Relaxed structures: I4/mmm In(101) on Pm-3m SrHg(111)

3 cells of In(101) on 1 of SrHg(111), with [13-1] along [10-1]; the film is strained by −2.5% and −3.1% in the plane and +4.6% along its normal. The learned potential PET-MAD placed the film on the substrate, for up to three pairs of terminations. DFT then relaxed up to 6 Å on each side of the interface, with the rest of the substrate held and the rest of the film rigid, and the same atoms of each slab alone.

The interface (Hg6In15Sr6), relaxed in r2SCAN+rVV10:
27
Lattice="5.5842 0 0 -2.7921 4.8361 0 0 0 40.32" pbc="T T F"
Hg 0.003 3.227 7.128
Sr 2.797 1.614 7.997
Hg 0.002 0.001 9.138
Sr 0.002 3.225 10.37
Hg 2.791 1.616 11.416
Sr 0 0 12.585
Hg 0 3.224 13.725
Sr 2.781 1.614 14.837
Hg 5.57 0.001 16.018
Sr -0.009 3.218 17.099
Hg 2.797 1.602 18.14
Sr 2.791 4.832 19.372
In 0.039 3.107 21.148
In 2.837 1.449 21.231
In 2.961 4.358 22.526
In -0.113 3.617 24.333
In 2.478 1.909 24.519
In 5.213 0.617 25.134
In 1.418 0.688 27.586
In 4.21 2.3 27.586
In 1.418 3.912 27.586
In 3.292 0.663 30.368
In 0.5 2.275 30.368
In 3.292 3.887 30.368
In 5.166 0.655 33.151
In 2.374 2.267 33.151
In -0.419 3.879 33.151

The strained slab of I4/mmm In(101) alone (In15), relaxed in r2SCAN+rVV10:
15
Lattice="5.5842 0 0 -2.7921 4.8361 0 0 0 25.6" pbc="T T F"
In 3.239 0.62 7.163
In 0.447 2.232 7.165
In 3.239 3.844 7.165
In 5.095 0.572 9.982
In 2.303 2.184 9.98
In -0.489 3.797 9.976
In 1.396 0.584 12.794
In 4.189 2.196 12.794
In 1.396 3.808 12.794
In 3.27 0.559 15.576
In 0.478 2.171 15.576
In 3.27 3.783 15.576
In 5.144 0.552 18.36
In 2.352 2.163 18.36
In -0.44 3.776 18.36

The interface (Hg6In15Sr6), relaxed in r2SCAN+rVV10:
27
Lattice="5.5842 0 0 -2.7921 4.8361 0 0 0 40.32" pbc="T T F"
Sr -2.787 4.835 7.314
Hg 0.003 3.221 8.482
Sr 2.797 1.611 9.66
Hg 0.002 0 10.72
Sr 0.003 3.223 11.911
Hg 2.792 1.612 13.039
Sr 0 0 14.179
Hg 0.019 3.22 15.306
Sr 2.796 1.615 16.379
Hg 5.561 0.018 17.655
Sr 0 3.233 18.879
Hg 2.807 1.613 19.556
In 0.858 1.592 21.918
In -1.89 3.279 21.926
In 0.934 4.826 21.941
In 2.769 1.691 24.645
In -0.015 0.075 24.7
In -0.021 3.304 24.698
In 1.697 0.079 27.511
In 4.489 1.691 27.511
In 1.697 3.304 27.511
In 3.571 0.055 30.292
In 0.779 1.667 30.292
In 3.571 3.279 30.292
In 5.445 0.047 33.076
In 2.652 1.659 33.076
In -0.14 3.271 33.076
